Relaxed structures from a DFT study of an O vacancy near the interface of Al2O3 on GaN(0001)

They can include metastable forms and reference structures, such as a clean host or a free molecule. Learned potentials proposed many of the starting structures, and made any amorphous part.

A reaction's end (Al52Ga75H5N75O78, charge +1), relaxed in r2SCAN:
285
Lattice="11.4785 0 0 -0.4415 11.47 0 -0.3313 -0.3754 23.6772" pbc="T T T"
N 0.785 10.089 0.025
N 8.728 2.469 0.094
N 2.52 4.01 0.073
N 10.932 4.792 0.105
N 4.759 6.27 0.144
N 6.535 0.18 0.218
N 0.328 1.693 0.18
N 7.852 5.512 0.167
N 1.675 7.062 0.234
N 6.967 8.55 0.174
N 3.907 9.366 0.177
N 10.019 7.829 0.277
N 9.143 10.889 0.273
Ga 5.151 1.491 0.665
Ga 2.151 2.197 0.7
Ga 7.339 3.709 0.723
Ga 4.304 4.476 0.746
Ga 2.539 10.628 0.737
Ga 8.296 0.735 0.846
Ga 10.469 3.011 0.765
Ga 1.214 5.243 0.791
Ga 6.521 6.776 0.835
Ga 3.473 7.574 0.806
Ga 0.332 8.359 0.815
Ga 5.66 9.843 0.829
Ga 10.959 11.341 0.79
Ga 9.607 6.017 0.856
Ga 8.688 9.094 0.904
N 5.182 1.45 2.651
N 2.108 2.206 2.664
N 10.497 2.977 2.713
N 7.39 3.728 2.691
N 4.305 4.497 2.704
N 1.221 5.266 2.731
N 3.433 7.564 2.741
N 2.538 10.625 2.697
N 10.949 11.379 2.729
N 8.285 0.698 2.769
N 9.615 6.021 2.779
N 6.52 6.796 2.763
N 0.346 8.333 2.751
N 8.722 9.096 2.816
N 5.647 9.862 2.759
Ga 3.428 0.939 3.337
Ga 5.628 3.218 3.343
Ga 6.504 0.194 3.367
Ga 0.351 1.7 3.356
Ga 8.728 2.484 3.381
Ga 2.544 3.98 3.356
Ga 10.945 4.747 3.4
Ga 7.837 5.502 3.378
Ga 4.748 6.276 3.373
Ga 1.667 7.048 3.386
Ga 10.061 7.813 3.407
Ga 6.953 8.582 3.422
Ga 3.864 9.36 3.368
Ga 0.792 10.115 3.395
Ga 9.179 10.893 3.402
N 6.517 0.186 5.312
N 3.423 0.938 5.294
N 0.346 1.694 5.31
N 8.741 2.472 5.328
N 5.64 3.226 5.295
N 2.539 3.986 5.312
N 10.944 4.748 5.345
N 7.847 5.518 5.319
N 4.754 6.291 5.316
N 1.662 7.044 5.333
N 10.063 7.811 5.347
N 3.865 9.358 5.316
N 0.783 10.107 5.337
N 9.184 10.885 5.344
N 6.966 8.592 5.355
Ga 4.311 4.5 5.931
Ga 11.392 -0.082 5.992
Ga 8.287 0.683 5.965
Ga 5.183 1.448 5.95
Ga 2.103 2.202 5.97
Ga 10.51 2.961 5.984
Ga 7.405 3.737 5.957
Ga 1.227 5.262 5.989
Ga 9.612 6.024 5.971
Ga 6.528 6.797 5.956
Ga 3.428 7.571 5.953
Ga 0.347 8.324 5.989
Ga 8.746 9.097 5.981
Ga 5.631 9.874 5.961
Ga 2.543 10.631 5.97
N -0.071 -0.093 7.945
N 8.295 0.671 7.913
N 5.176 1.451 7.894
N 2.098 2.2 7.929
N 10.52 2.951 7.942
N 7.416 3.739 7.902
N 4.315 4.511 7.871
N 9.609 6.021 7.917
N 6.542 6.814 7.896
N 3.428 7.576 7.899
N 0.35 8.315 7.939
N 8.768 9.093 7.926
N 5.632 9.883 7.905
N 2.535 10.631 7.918
N 1.22 5.261 7.958
Ga 8.738 2.452 8.543
Ga 5.637 3.234 8.505
Ga 2.574 3.976 8.54
Ga 4.769 6.301 8.487
Ga 6.98 8.617 8.512
Ga 3.864 9.367 8.539
Ga 6.514 0.204 8.552
Ga 3.423 0.933 8.581
Ga 0.353 1.67 8.628
Ga 10.907 4.748 8.576
Ga 7.844 5.527 8.557
Ga 1.68 7.058 8.572
Ga 10.069 7.789 8.582
Ga 0.793 10.087 8.61
Ga 9.197 10.883 8.577
N 5.637 3.255 10.431
N 4.784 6.322 10.409
N 6.995 8.665 10.444
N 6.495 0.25 10.497
N 3.402 0.93 10.537
N 8.742 2.454 10.48
N 2.606 3.973 10.501
N 7.818 5.533 10.519
N 10.074 7.754 10.536
N 3.857 9.38 10.48
N 9.222 10.892 10.523
N 0.351 1.641 10.627
N 10.88 4.745 10.551
N 1.703 7.033 10.555
N 0.807 10.025 10.576
Ga 1.231 5.218 10.988
Ga 5.641 9.924 11.048
Ga 10.476 2.93 11.135
Ga 7.396 3.721 11.053
Ga 4.381 4.558 11.063
Ga 6.515 6.869 11.063
Ga 3.495 7.591 11.081
Ga 8.779 9.114 11.08
Ga 8.284 0.671 11.176
Ga 5.154 1.519 11.16
Ga 2.127 2.216 11.207
Ga 0.345 8.242 11.239
Ga 2.543 10.618 11.206
Ga 9.54 6.02 11.264
Ga -0.506 11.278 11.292
H 8.317 0.622 12.711
O 1.125 5.036 12.82
O 6.593 7.383 12.831
O 4.821 1.912 12.941
O 7.324 3.377 12.882
O 4.78 4.772 12.91
O 3.895 7.511 12.884
O 9.086 8.974 12.913
O 5.361 9.998 12.868
O 1.83 2.46 13.056
O 10.393 3.012 13.078
O 9.034 6.128 13.13
O -0.238 10.729 13.094
O 2.573 10.855 13.095
O 0.238 7.872 13.155
Al 8.156 7.678 13.643
Al 5.608 3.3 13.732
Al 0.504 3.609 13.772
Al 5.308 8.384 13.792
Al 8.734 2.901 13.884
Al 4.042 6.067 13.905
Al 0.858 6.392 13.909
Al 4.195 10.9 13.912
Al 10.585 9.219 14.047
Al 1.145 11.164 14.301
Al 2.816 2.418 14.545
O 2.44 6.205 14.748
O 8.651 1.334 14.761
O -0.283 5.24 14.784
O 6.979 8.614 14.849
Al 9.35 5.728 14.899
O 5.524 0.47 15.02
O 4.104 3.599 14.982
O 4.266 9.424 14.958
O 5.088 6.853 15.068
O 9.661 7.627 15.081
O 0.413 0.803 15.176
O 3.018 0.773 15.243
O 6.64 2.976 15.235
O 8.983 4.006 15.203
O 0.736 9.651 15.228
O 9.455 10.245 15.216
Al 10.142 0.503 15.368
O 1.327 3.185 15.378
Al 7.017 1.172 15.594
O 7.543 5.935 15.68
Al 7.969 9.641 15.93
Al 6.512 7.318 16.115
Al 7.457 4.216 16.291
Al 4.49 0.842 16.496
Al 2.446 6.498 16.493
Al 0.61 1.97 16.639
Al -0.099 5.024 16.57
Al 4.086 9.168 16.644
O 7.252 11.085 16.552
Al 4.331 3.958 16.702
O 10.318 1.42 16.861
O 9.79 5.829 16.911
O 0.783 6.45 16.904
O 2.602 8.224 16.85
Al 1.01 9.138 16.88
Al 9.656 7.626 16.962
O 7.999 8.275 17.079
O 6.142 1.427 17.221
O 3.808 2.373 17.277
O 5.904 4.502 17.354
O 3.244 5.219 17.416
O 5.346 8.069 17.352
O 10.806 8.898 17.421
O -0.054 3.543 17.518
O 3.974 10.754 17.459
O 8.493 3.841 17.828
Al 9.557 2.46 18.034
Al 7.145 0.342 18.077
O 1.506 1.419 18.139
O 1.568 9.872 18.48
Al 9.164 5.397 18.58
O 8.481 1.184 18.759
Al 3.256 2.318 18.948
O 9.716 7.223 18.98
Al 5.827 4.659 19.148
Al 5.061 7.696 19.056
Al 10.288 9.315 19.091
Al 1.53 -0.013 19.218
O 5.917 10.725 19.236
O 2.116 3.691 19.344
O 8.689 10.105 19.344
O -0.635 11.034 19.294
Al 0.298 3.47 19.391
Al 2.911 5.327 19.364
O 7.487 5.561 19.395
O 4.636 6.033 19.418
O 3.756 8.822 19.438
Al 4.09 10.663 19.355
O 10.54 2.206 19.529
O 10.71 4.969 19.462
O 1.673 6.654 19.476
O 3.394 0.613 19.595
H 7.318 6.517 19.618
Al 9.85 0.5 19.678
O 4.79 3.296 19.67
Al 1.944 8.459 19.653
Al -0.189 6.684 19.824
Al 7.134 9.626 19.842
O 6.583 7.978 19.903
O 0.114 8.519 20.078
O 1.572 -0.279 21.134
O 6.705 2.06 21.313
O 0.522 3.648 21.313
O 3.078 5.125 21.293
O 3.979 10.636 21.319
O 9.288 0.619 21.406
O 3.394 2.291 21.543
Al 5.226 2.929 21.531
O 5.894 4.807 21.463
O 2.043 8.658 21.469
O 8.879 3.916 21.562
O 10.743 6.341 21.552
O 7.228 9.71 21.612
Al 3.156 0.461 21.677
O 4.856 7.662 21.716
O 10.004 9.25 21.735
Al 0.464 9.585 21.762
Al 8.312 2.125 21.884
Al 2.228 3.651 21.867
Al 10.577 4.541 21.895
Al 6.66 8.027 21.947
Al 7.599 5.164 21.982
Al 4.506 5.908 21.957
Al 3.671 9.017 22.003
Al 9.535 7.513 22.125
Al 8.746 10.464 22.135
H -0.022 1.297 22.835
H 6.231 -0.225 22.874
H 1.343 6.715 22.891
N 3.086 0.515 23.644
N 5.26 2.883 23.628

A reaction's end (Al52Ga75H5N75O78, charge +1), relaxed in HSE06:
285
Lattice="11.4785 0 0 -0.4415 11.47 0 -0.3313 -0.3754 23.6772" pbc="T T T"
N 0.792 10.089 0.036
N 8.765 2.433 0.127
N 2.529 4.009 0.087
N 10.98 4.789 0.134
N 6.976 8.534 0.114
N 6.545 0.164 0.233
N 0.344 1.685 0.193
N 4.732 6.274 0.165
N 3.902 9.373 0.188
N 1.685 7.068 0.253
N 10.032 7.828 0.258
N 9.155 10.882 0.273
Ga 5.152 1.469 0.683
Ga 2.162 2.197 0.713
Ga 7.36 3.711 0.666
Ga 6.556 6.719 0.719
Ga 10.502 3.011 0.789
Ga 4.312 4.468 0.751
Ga 1.241 5.251 0.823
Ga 9.579 5.989 0.757
Ga 3.476 7.584 0.832
Ga 0.342 8.356 0.831
Ga 5.665 9.817 0.83
Ga 2.54 10.631 0.754
Ga 10.967 11.337 0.801
Ga 8.306 0.713 0.868
Ga 8.689 9.079 0.878
N 7.401 3.727 2.649
N 5.189 1.437 2.661
N 2.117 2.202 2.676
N 10.509 2.972 2.726
N 4.313 4.487 2.704
N 9.608 6.011 2.712
N 6.541 6.776 2.684
N 2.541 10.622 2.71
N 10.954 11.374 2.737
N 8.291 0.687 2.781
N 1.234 5.266 2.753
N 3.439 7.564 2.758
N 0.351 8.328 2.758
N 8.724 9.087 2.791
N 5.655 9.845 2.754
Ga 5.644 3.212 3.33
Ga 7.845 5.497 3.349
Ga 4.772 6.271 3.347
Ga 6.511 0.178 3.372
Ga 3.434 0.935 3.35
Ga 0.359 1.695 3.368
Ga 8.732 2.483 3.37
Ga 2.554 3.976 3.368
Ga 10.942 4.755 3.383
Ga 1.675 7.047 3.401
Ga 10.056 7.795 3.381
Ga 6.961 8.554 3.395
Ga 3.871 9.357 3.378
Ga 0.795 10.11 3.405
Ga 9.183 10.878 3.404
N 6.52 0.177 5.314
N 3.427 0.934 5.303
N 0.351 1.69 5.318
N 8.742 2.468 5.319
N 5.648 3.221 5.284
N 2.544 3.982 5.319
N 10.944 4.75 5.332
N 7.852 5.513 5.295
N 4.765 6.288 5.298
N 1.667 7.042 5.341
N 10.064 7.802 5.327
N 6.969 8.58 5.333
N 3.87 9.355 5.321
N 0.786 10.103 5.343
N 9.188 10.876 5.343
Ga 5.19 1.445 5.95
Ga 7.41 3.736 5.949
Ga 4.32 4.498 5.924
Ga 6.534 6.79 5.947
Ga -0.085 -0.087 5.996
Ga 8.291 0.679 5.961
Ga 2.108 2.199 5.978
Ga 10.511 2.962 5.977
Ga 1.227 5.259 5.987
Ga 9.612 6.021 5.964
Ga 3.437 7.564 5.95
Ga 0.345 8.319 5.987
Ga 8.748 9.086 5.971
Ga 5.639 9.864 5.958
Ga 2.547 10.627 5.977
N -0.071 -0.096 7.948
N 8.296 0.669 7.91
N 5.178 1.45 7.893
N 2.1 2.2 7.935
N 10.521 2.951 7.935
N 7.416 3.74 7.894
N 4.317 4.511 7.865
N 9.609 6.02 7.91
N 6.544 6.811 7.888
N 3.43 7.572 7.896
N 0.349 8.312 7.938
N 8.767 9.089 7.918
N 5.636 9.879 7.902
N 2.536 10.628 7.922
N 1.219 5.259 7.955
Ga 8.739 2.454 8.536
Ga 5.638 3.234 8.502
Ga 2.574 3.979 8.541
Ga 4.772 6.299 8.486
Ga 6.981 8.614 8.512
Ga 3.867 9.363 8.538
Ga 6.515 0.202 8.553
Ga 3.426 0.931 8.584
Ga 0.352 1.67 8.628
Ga 10.907 4.748 8.575
Ga 7.845 5.527 8.554
Ga 1.68 7.055 8.572
Ga 10.068 7.787 8.581
Ga 0.794 10.083 8.612
Ga 9.197 10.879 8.574
N 5.635 3.259 10.427
N 4.785 6.323 10.408
N 6.993 8.667 10.443
N 6.49 0.251 10.5
N 3.401 0.93 10.54
N 8.742 2.46 10.472
N 2.602 3.98 10.503
N 10.877 4.747 10.548
N 7.816 5.534 10.515
N 10.072 7.755 10.535
N 3.855 9.378 10.478
N 9.221 10.888 10.521
N 0.348 1.641 10.625
N 1.701 7.031 10.557
N 0.806 10.021 10.577
Ga 1.224 5.219 11.001
Ga 10.475 2.933 11.137
Ga 7.394 3.721 11.05
Ga 4.38 4.56 11.066
Ga 6.515 6.872 11.065
Ga 3.494 7.589 11.081
Ga 8.777 9.112 11.084
Ga 5.635 9.924 11.053
Ga 8.284 0.676 11.164
Ga 5.151 1.526 11.164
Ga 2.125 2.219 11.203
Ga 0.342 8.239 11.245
Ga 2.542 10.617 11.207
Ga 9.536 6.022 11.263
Ga -0.506 11.275 11.289
H 8.328 0.644 12.705
O 1.085 5.038 12.834
O 6.591 7.39 12.831
O 4.804 1.95 12.937
O 7.321 3.382 12.879
O 4.768 4.785 12.913
O 3.891 7.509 12.884
O 9.083 8.969 12.917
O 5.341 9.991 12.871
O 1.837 2.47 13.047
O 10.392 3.015 13.079
O 9.033 6.137 13.13
O -0.237 10.722 13.091
O 2.566 10.846 13.099
O 0.224 7.865 13.163
Al 5.604 3.32 13.738
Al 8.15 7.679 13.653
Al 0.507 3.595 13.782
Al 5.302 8.38 13.796
Al 8.729 2.914 13.884
Al 4.029 6.074 13.913
Al 0.829 6.386 13.932
Al 4.179 10.883 13.927
Al 10.58 9.222 14.05
Al 1.135 11.153 14.307
Al 2.835 2.418 14.532
O 2.424 6.209 14.75
O 8.652 1.345 14.754
O -0.301 5.252 14.83
Al 9.331 5.74 14.903
O 6.971 8.617 14.85
O 5.527 0.474 15.001
O 4.113 3.613 14.995
O 4.265 9.42 14.973
O 5.079 6.864 15.066
O 9.626 7.62 15.106
O 0.41 0.794 15.175
O 3.029 0.769 15.233
O 6.64 2.994 15.236
O 8.972 4.022 15.197
O 0.711 9.64 15.238
O 9.451 10.248 15.211
Al 10.139 0.506 15.367
O 1.341 3.16 15.362
Al 7.016 1.185 15.574
O 7.527 5.946 15.68
Al 7.969 9.639 15.923
Al 6.498 7.327 16.119
Al 7.464 4.229 16.302
Al 4.496 0.845 16.482
Al 2.422 6.49 16.496
O 7.263 11.094 16.535
Al 0.616 1.977 16.626
Al -0.17 5.065 16.628
Al 4.355 3.972 16.718
Al 4.073 9.156 16.657
O 2.587 8.216 16.846
O 10.323 1.426 16.853
O 0.757 6.478 16.91
Al 0.977 9.093 16.882
O 9.73 5.831 16.992
Al 9.6 7.606 17.003
O 7.966 8.294 17.091
O 6.148 1.428 17.196
O 3.828 2.377 17.273
O 5.924 4.527 17.398
O 3.239 5.223 17.41
O 5.336 8.064 17.368
O 10.774 8.864 17.443
O -0.046 3.547 17.507
O 3.974 10.756 17.454
O 8.495 3.838 17.809
Al 7.156 0.356 18.047
Al 9.57 2.476 18.02
O 1.518 1.418 18.125
O 1.551 9.861 18.471
Al 9.069 5.359 18.736
O 8.481 1.195 18.757
Al 3.261 2.317 18.933
O 9.659 7.209 19.05
Al 5.068 7.686 19.078
Al 10.28 9.311 19.105
Al 1.531 -0.011 19.199
Al 5.86 4.64 19.213
O 5.913 10.788 19.239
O 2.131 3.692 19.329
Al 4.083 10.665 19.337
O -0.628 11.025 19.289
Al 0.308 3.469 19.383
Al 2.904 5.339 19.354
O 4.631 6.023 19.419
O 3.75 8.831 19.433
O 8.69 10.121 19.355
O 10.565 2.19 19.5
O 10.726 4.967 19.456
O 1.667 6.667 19.456
Al 9.862 0.501 19.644
O 3.388 0.614 19.599
Al 1.936 8.463 19.644
O 4.812 3.24 19.689
O 7.533 5.152 19.822
Al -0.2 6.676 19.801
Al 7.121 9.675 19.839
O 6.518 8.066 19.982
O 0.102 8.507 20.081
O 1.57 -0.252 21.134
O 0.558 3.626 21.306
O 2.994 5.167 21.297
O 3.983 10.659 21.327
O 9.305 0.616 21.388
O 6.923 2.678 21.418
O 5.669 4.817 21.532
O 2.029 8.687 21.461
O 3.396 2.301 21.569
Al 5.157 3.018 21.573
O 9.137 3.772 21.577
Al 7.468 4.533 21.601
O 10.764 6.339 21.552
O 7.213 9.805 21.616
Al 3.151 0.473 21.678
H 8.11 7.24 21.666
O 4.797 7.687 21.74
O 10.045 9.316 21.734
Al 0.482 9.629 21.767
Al 8.502 2.125 21.942
Al 2.23 3.662 21.88
Al 10.671 4.547 21.936
Al 6.573 8.145 21.893
Al 4.407 5.95 21.986
Al 3.64 9.049 22.014
Al 9.681 7.597 22.126
Al 8.753 10.48 22.138
H 6.243 -0.275 22.894
H 0.006 1.295 22.851
H 1.357 6.713 22.912
N 5.258 2.847 23.639
N 7.543 5.095 23.587
N 3.088 0.512 23.652

A reaction's end (Al52Ga75H5N75O78, charge +1), relaxed in HSE06:
285
Lattice="11.4785 0 0 -0.4415 11.47 0 -0.3313 -0.3754 23.6772" pbc="T T T"
N 0.795 10.103 0.044
N 8.735 2.46 0.138
N 2.529 4.018 0.078
N 6.538 0.185 0.239
N 0.329 1.704 0.2
N 10.948 4.806 0.151
N 4.748 6.286 0.196
N 6.96 8.564 0.189
N 3.905 9.376 0.177
N 7.861 5.548 0.346
N 1.677 7.073 0.253
N 10.037 7.841 0.283
N 9.152 10.894 0.284
Ga 5.145 1.482 0.679
Ga 2.155 2.205 0.71
Ga 7.334 3.705 0.736
Ga 2.543 10.634 0.743
Ga 10.488 3.025 0.807
Ga 4.311 4.481 0.757
Ga 1.238 5.256 0.819
Ga 3.463 7.597 0.829
Ga 0.331 8.373 0.822
Ga 5.658 9.842 0.841
Ga 10.965 11.344 0.803
Ga 8.301 0.713 0.878
Ga 9.662 6.059 0.907
Ga 6.483 6.836 0.896
Ga 8.689 9.088 0.904
N 5.185 1.458 2.661
N 2.112 2.215 2.675
N 10.501 2.987 2.741
N 7.394 3.739 2.699
N 4.311 4.5 2.713
N 2.542 10.634 2.706
N 10.952 11.387 2.742
N 8.287 0.703 2.791
N 1.231 5.274 2.753
N 9.628 6.034 2.82
N 6.514 6.812 2.812
N 3.431 7.577 2.763
N 0.35 8.343 2.765
N 8.723 9.103 2.825
N 5.644 9.871 2.775
Ga 3.43 0.945 3.348
Ga 6.503 0.199 3.382
Ga 0.356 1.704 3.371
Ga 8.729 2.491 3.397
Ga 5.633 3.224 3.356
Ga 2.551 3.985 3.371
Ga 10.956 4.757 3.426
Ga 7.841 5.516 3.396
Ga 4.741 6.284 3.394
Ga 1.666 7.061 3.404
Ga 10.066 7.832 3.429
Ga 6.956 8.601 3.445
Ga 3.865 9.371 3.386
Ga 0.797 10.123 3.403
Ga 9.183 10.895 3.416
N 6.517 0.192 5.324
N 3.425 0.944 5.302
N 0.348 1.699 5.321
N 8.74 2.478 5.34
N 5.642 3.232 5.304
N 2.541 3.99 5.323
N 7.848 5.524 5.334
N 4.751 6.296 5.333
N 1.661 7.051 5.347
N 3.866 9.364 5.331
N 0.784 10.113 5.344
N 10.947 4.754 5.364
N 10.063 7.821 5.365
N 6.967 8.603 5.374
N 9.184 10.891 5.356
Ga 4.312 4.504 5.942
Ga 11.392 -0.079 5.999
Ga 8.287 0.687 5.974
Ga 5.184 1.454 5.958
Ga 2.105 2.207 5.978
Ga 10.512 2.967 5.993
Ga 7.405 3.744 5.968
Ga 1.23 5.269 6.001
Ga 9.613 6.033 5.982
Ga 6.527 6.806 5.965
Ga 3.427 7.577 5.965
Ga 0.348 8.332 6.001
Ga 8.746 9.105 5.997
Ga 5.63 9.882 5.975
Ga 2.543 10.637 5.978
N -0.075 -0.093 7.949
N 8.292 0.674 7.921
N 5.175 1.454 7.899
N 2.097 2.203 7.933
N 10.521 2.956 7.944
N 7.412 3.744 7.909
N 4.314 4.515 7.877
N 9.608 6.026 7.925
N 6.54 6.82 7.903
N 3.426 7.58 7.907
N 0.349 8.317 7.947
N 8.765 9.098 7.938
N 5.631 9.889 7.915
N 2.531 10.632 7.922
N 1.22 5.265 7.964
Ga 8.739 2.457 8.54
Ga 5.633 3.236 8.508
Ga 2.572 3.981 8.542
Ga 4.767 6.305 8.492
Ga 6.976 8.623 8.523
Ga 3.862 9.37 8.543
Ga 6.512 0.208 8.563
Ga 3.422 0.933 8.579
Ga 0.349 1.67 8.625
Ga 10.907 4.753 8.58
Ga 7.842 5.534 8.56
Ga 1.678 7.061 8.58
Ga 10.067 7.794 8.589
Ga 0.79 10.088 8.615
Ga 9.195 10.887 8.585
N 5.629 3.254 10.431
N 4.782 6.323 10.412
N 6.489 0.255 10.509
N 3.397 0.924 10.529
N 8.745 2.462 10.47
N 2.603 3.976 10.498
N 7.814 5.537 10.518
N 10.071 7.759 10.538
N 6.988 8.671 10.452
N 3.854 9.379 10.479
N 9.217 10.892 10.531
N 0.344 1.633 10.614
N 10.88 4.748 10.552
N 1.702 7.032 10.559
N 0.802 10.02 10.576
Ga 7.393 3.722 11.035
Ga 1.229 5.218 10.995
Ga 10.481 2.931 11.129
Ga 4.377 4.56 11.062
Ga 6.511 6.873 11.066
Ga 3.493 7.592 11.08
Ga 8.774 9.114 11.088
Ga 5.631 9.927 11.062
Ga 8.283 0.683 11.168
Ga 5.139 1.52 11.159
Ga 2.12 2.212 11.177
Ga 0.342 8.238 11.246
Ga 2.538 10.612 11.199
Ga 9.537 6.025 11.26
Ga -0.508 11.271 11.295
H 8.335 0.669 12.709
O 1.127 5.021 12.825
O 6.583 7.388 12.831
O 4.759 1.931 12.936
O 7.315 3.348 12.85
O 4.789 4.784 12.906
O 3.892 7.517 12.881
O 9.078 8.965 12.916
O 5.329 10.003 12.876
O 1.827 2.435 13.014
O 10.411 2.995 13.065
O 9.04 6.146 13.119
O -0.243 10.698 13.093
O 2.555 10.823 13.083
O 0.237 7.845 13.152
Al 8.143 7.675 13.646
Al 5.606 3.294 13.71
Al 8.736 2.883 13.847
Al 0.529 3.58 13.768
Al 5.3 8.396 13.798
Al 4.054 6.08 13.897
Al 0.863 6.374 13.917
Al 4.157 10.896 13.938
Al 10.576 9.188 14.056
Al 1.138 11.105 14.296
Al 2.865 2.353 14.456
O 2.452 6.198 14.745
O 8.684 1.333 14.758
O -0.264 5.228 14.804
O 6.974 8.628 14.838
O 4.106 3.565 14.938
Al 9.365 5.743 14.881
O 5.557 0.46 14.997
O 4.257 9.425 14.975
O 8.968 4.031 15.119
O 5.087 6.87 15.063
O 9.663 7.631 15.084
O 3.077 0.718 15.195
O 0.451 0.763 15.183
O 6.658 2.955 15.184
O 0.724 9.6 15.231
O 9.463 10.244 15.21
O 1.382 3.124 15.333
Al 10.175 0.495 15.359
Al 7.042 1.169 15.568
O 7.545 5.957 15.655
Al 7.977 9.642 15.913
Al 6.513 7.335 16.11
Al 7.468 4.216 16.203
Al 4.525 0.832 16.476
Al 2.447 6.502 16.487
O 7.273 11.09 16.54
Al 0.652 1.976 16.614
Al 4.275 3.944 16.638
Al -0.113 5.072 16.596
Al 4.09 9.161 16.662
O 10.365 1.431 16.838
O 9.767 5.827 16.9
O 0.768 6.523 16.867
O 2.614 8.216 16.861
Al 0.986 9.067 16.883
Al 9.628 7.619 16.984
O 7.983 8.284 17.06
O 6.163 1.433 17.19
O 5.868 4.512 17.218
O 3.82 2.357 17.253
O 3.206 5.19 17.397
O 5.351 8.069 17.362
O 10.773 8.896 17.436
O 0.018 3.566 17.493
O 3.991 10.757 17.464
O 8.525 3.811 17.694
Al 7.156 0.347 18.049
Al 9.571 2.451 17.992
O 1.541 1.417 18.133
O 1.558 9.849 18.474
Al 9.096 5.366 18.575
O 8.49 1.193 18.745
Al 3.203 2.295 18.896
Al 5.758 4.66 18.965
O 9.659 7.185 18.957
Al 5.097 7.707 19.084
Al 10.279 9.335 19.101
Al 1.538 -0.029 19.208
O 5.915 10.8 19.254
O -0.629 11.046 19.28
Al 0.288 3.497 19.382
O 2.119 3.686 19.368
O 10.683 4.967 19.421
Al 2.909 5.331 19.377
O 4.634 6.032 19.362
O 8.686 10.135 19.379
Al 4.089 10.662 19.353
O 10.554 2.21 19.492
O 7.452 5.12 19.509
O 1.652 6.638 19.475
O 3.757 8.823 19.45
O 3.391 0.615 19.604
Al 9.856 0.504 19.661
O 4.796 3.31 19.656
Al 1.932 8.445 19.654
Al -0.246 6.68 19.817
O 6.564 8.062 19.94
Al 7.114 9.685 19.884
O 0.092 8.499 20.06
O 1.57 -0.276 21.132
Al 7.448 4.329 21.06
O 6.91 2.578 21.261
O 0.532 3.694 21.318
O 3.101 5.141 21.308
O 3.98 10.651 21.326
O 9.305 0.617 21.408
O 10.692 6.353 21.546
O 2.036 8.669 21.466
O 3.406 2.304 21.562
Al 5.146 3.027 21.554
O 9.056 3.802 21.573
O 5.821 4.808 21.608
O 7.187 9.813 21.648
Al 3.149 0.46 21.676
O 4.873 7.667 21.737
O 10.048 9.293 21.75
Al 0.458 9.593 21.775
Al 2.232 3.675 21.864
Al 6.757 8.028 21.909
Al 8.467 2.095 21.969
Al 10.623 4.593 21.954
Al 4.51 5.947 22.016
Al 3.681 9.015 21.991
Al 9.44 7.533 22.108
Al 8.756 10.448 22.142
H 6.247 -0.282 22.901
H -0.017 1.308 22.858
H 1.347 6.729 22.912
H 7.55 5.433 23.041
N 3.084 0.525 23.65
N 5.271 2.864 23.625
